Relaxed structures from a DFT study of these cases:
- a Si dangling bond (backed by three Si) with added OH near the interface of Al2O3 on Si(001)
- a Si dangling bond (backed by three Si) near the interface of Al2O3 on Si(001)

They can include metastable forms and reference structures, such as a clean host or a free molecule. Learned potentials proposed many of the starting structures, and made any amorphous part.

A periodic cell (Al54H4O94Si104), relaxed in HSE06:
256
Lattice="10.8885 0 0 0 10.8885 0 0.0498 0.3116 31.9149" pbc="T T T"
O 1.428 4.233 0.082
O 4.024 7.095 0.128
Si 0.221 5.291 0.542
Si 5.099 5.926 0.536
Si 6.002 10.427 0.509
Si 8.368 2.582 0.555
Si 10.693 0.46 0.687
Si 2.547 3.187 0.717
Si 3.029 8.251 0.729
Si 7.734 8.77 0.664
Si 6.866 1.339 1.846
Si 1.374 6.958 1.817
Si 9.552 4.168 1.89
Si 6.796 6.979 1.85
Si 9.495 9.71 1.892
Si 1.423 1.555 1.982
Si 4.105 4.342 1.984
Si 4.304 9.68 2.005
Si 2.843 0.161 3.241
Si 5.519 2.844 3.152
Si 8.199 5.599 3.171
Si 0.035 8.323 3.177
Si 10.89 2.866 3.335
Si 2.71 5.663 3.313
Si 8.209 0.146 3.353
Si 5.54 8.277 3.378
Si 6.857 4.222 4.547
Si 4.161 1.546 4.599
Si 1.386 4.256 4.646
Si 9.56 6.967 4.562
Si 1.422 9.679 4.552
Si 9.566 1.509 4.69
Si 4.107 6.965 4.675
Si 6.884 9.651 4.707
Si 5.497 5.57 5.946
Si 0.08 0.134 5.959
Si 5.498 0.17 5.987
Si 2.778 2.886 5.963
Si 8.198 2.902 5.981
Si 0.028 5.627 5.971
Si 2.755 8.347 5.98
Si 8.253 8.294 6.011
Si 1.423 1.508 7.323
Si 4.142 4.237 7.319
Si 9.569 4.256 7.335
Si 6.856 6.931 7.328
Si 1.407 6.977 7.337
Si 4.123 9.695 7.337
Si 9.621 9.677 7.334
Si 6.86 1.53 7.351
Si 2.768 0.155 8.699
Si 8.255 0.158 8.677
Si 0.049 2.872 8.672
Si 5.49 2.896 8.691
Si 2.793 5.605 8.67
Si 8.22 5.602 8.704
Si 0.07 8.339 8.705
Si 5.498 8.318 8.673
Si 4.136 1.521 10.024
Si 1.423 4.238 10.011
Si 9.582 6.992 10.039
Si 6.89 9.677 10.017
Si 9.591 1.518 10.075
Si 6.862 4.241 10.057
Si 4.153 6.954 10.054
Si 1.413 9.692 10.083
Si 5.551 0.19 11.336
Si 0.065 5.618 11.344
Si 2.766 2.865 11.371
Si 8.195 2.869 11.422
Si 5.554 5.627 11.429
Si 2.784 8.311 11.403
Si 8.229 8.332 11.422
Si 0.051 0.156 11.464
Si 4.224 9.698 12.644
Si 4.185 4.19 12.68
Si 9.56 4.302 12.685
Si 1.403 6.939 12.747
Si 1.43 1.538 12.795
Si 6.849 1.496 12.814
Si 6.926 6.976 12.843
Si 9.538 9.694 12.831
Si 2.917 0.136 14.021
Si 10.863 2.961 14.039
Si 2.845 5.542 13.982
Si 10.896 8.271 14.124
Si 5.555 8.436 14.091
Si 5.483 2.882 14.151
Si 8.302 5.583 14.211
Si 8.164 0.16 14.25
Si 4.185 6.973 15.245
Si 1.454 4.232 15.332
Si 1.498 9.665 15.263
Si 4.135 1.504 15.547
Si 9.505 1.673 15.491
Si 6.866 4.207 15.528
Si 9.618 6.961 15.668
Si 6.788 9.704 15.705
Si 0.522 0.625 16.252
Si 2.173 2.331 16.507
Si 5.73 5.919 16.639
Si 2.7 8.138 16.583
Si 0.531 5.824 16.75
Si 7.975 2.732 17.049
Si 8.001 8.128 17.017
Si 5.617 0.453 17.084
O 1.571 7.051 17.118
O 6.876 6.94 17.272
O 6.993 1.387 17.509
H 4.957 5.366 17.767
O 3.586 8.71 17.788
O 0.318 0.23 17.874
O 2.082 2.357 18.165
O 0.456 5.062 18.198
H 0.597 10.207 18.168
O 8.56 8.774 18.382
O 8.301 3.352 18.478
O 5.2 0.394 18.712
Al 1.048 3.609 19.247
Al 1.535 0.815 19.257
Al 7.025 0.887 19.419
O 1.619 9.92 19.403
Al 3.675 8.294 19.463
O 2.481 4.632 19.625
O 5.389 7.609 19.633
O 8.776 0.613 19.65
O 0.372 2.066 19.798
O 5.388 4.703 19.836
Al 1.15 6.016 19.769
O 7.897 5.611 19.869
Al 8.655 9.63 19.942
O 2.249 7.419 20.039
Al 6.233 6.155 20.061
O 10.688 7.185 20.126
Al 7.63 3.776 20.151
O 6.573 2.304 20.307
O 6.907 10.148 20.284
Al 4.416 0.234 20.389
Al 0.868 8.709 20.444
O 2.869 1.072 20.454
Al 3.89 4.415 20.598
O 0.24 4.668 20.565
Al 9.823 1.605 20.666
Al 9.109 6.615 20.716
O 4.271 9.429 20.684
O 10.193 9.621 20.808
Al 5.992 8.739 20.953
O 8.088 8.104 21.083
O 9.054 3.134 21.178
O 4.113 3.013 21.639
O 6.114 6.595 21.808
O 5.236 0.725 21.894
Al 2.764 1.901 22.024
O 3.408 5.479 22.031
O 10.57 0.913 22.088
Al 5.841 2.492 22.063
O 6.915 4.047 22.063
Al 10.431 4.425 22.148
O 9.073 5.679 22.243
O 1.361 9.167 22.166
O 1.504 3.121 22.395
Al 10.629 10.02 22.543
O 6.211 9.134 22.722
Al 4.658 6.453 22.764
O 7.356 1.664 22.908
Al 8.189 8.433 22.886
Al 6.661 10.927 22.904
Al 8.312 3.117 22.976
Al 2.166 4.638 22.996
O 0.714 5.603 23.053
Al 7.215 5.567 23.105
O 9.98 8.29 23.192
O 2.147 0.885 23.31
O 3.985 7.952 23.268
O 8.342 10.204 23.261
Al 2.426 8.734 23.444
Al 0.416 1.809 23.518
O 10.058 3.167 23.453
O 5.285 2.724 23.973
O 5.481 5.56 24.004
Al 10.897 6.981 23.956
O 7.642 7.144 23.964
O 7.947 4.344 24.316
Al 4.977 9.172 24.276
O 10.751 10.787 24.273
O 2.978 4.137 24.458
O 5.721 10.82 24.486
O 1.465 7.81 24.603
Al 4.747 4.193 24.714
O 3.196 9.751 24.716
Al 9.128 10.46 24.848
Al 2.126 0.423 25.069
Al 5.068 1.412 25.085
O 1.035 2.042 25.294
O 10.263 6.136 25.366
Al 8.87 5.055 25.596
O 3.434 1.55 25.669
Al 7.39 7.672 25.651
O 5.703 8.291 25.651
O 8.549 9.028 25.71
Al 2.329 3.121 25.853
O 8.535 0.581 26.194
Al 1.992 8.422 26.223
O 7.728 6.096 26.448
O 1.444 10.206 26.45
O 4.507 4.332 26.491
O 5.862 1.99 26.57
O 1.852 4.87 26.629
O 9.864 4.214 26.817
O 3.467 7.425 26.768
Al 0.273 5.735 26.93
Al 3.416 5.692 27.072
Al 7.345 1.353 27.188
O 0.792 7.507 27.201
Al 5.192 8.107 27.427
Al 8.223 9.746 27.364
O 2.768 2.857 27.715
Al 4.737 2.855 27.693
O 7.24 8.28 27.68
Al 0.413 10.852 27.752
Al 9.665 2.97 27.999
O 9.934 9.72 27.954
O 7.956 2.635 28.177
Al 7.615 6.582 28.172
O 7.051 10.874 28.231
O 10.617 1.516 28.332
O 5.653 6.53 28.261
O 4.689 9.414 28.398
Al 10.633 8.132 28.493
O 9.425 6.892 28.553
O 0.498 5.227 28.691
O 4.439 1.345 28.8
Al 1.904 4.195 28.781
O 3.328 5.261 28.842
O 1.799 10.946 28.944
Al 2.711 1.541 28.955
O 5.611 3.768 28.968
Al 5.457 10.741 29.139
O 7.961 5.216 29.291
Al 5.007 5.39 29.422
Al 7.295 3.628 29.538
Al 9.809 5.406 29.628
O 9.892 3.504 29.684
O 1.647 2.716 29.854
O 0.551 8.609 29.886
Al 10.866 2.085 30.171
Al 1.399 9.953 30.387
O 5.713 10.904 30.856
O 0.408 0.455 31.043
O 5.52 5.571 31.038
O 7.537 3.168 31.166
O 10.286 6.002 31.18
H 8.207 8.704 31.199
H 3.386 2.862 31.543
O 2.604 9.611 31.52
O 9.789 1.999 31.895
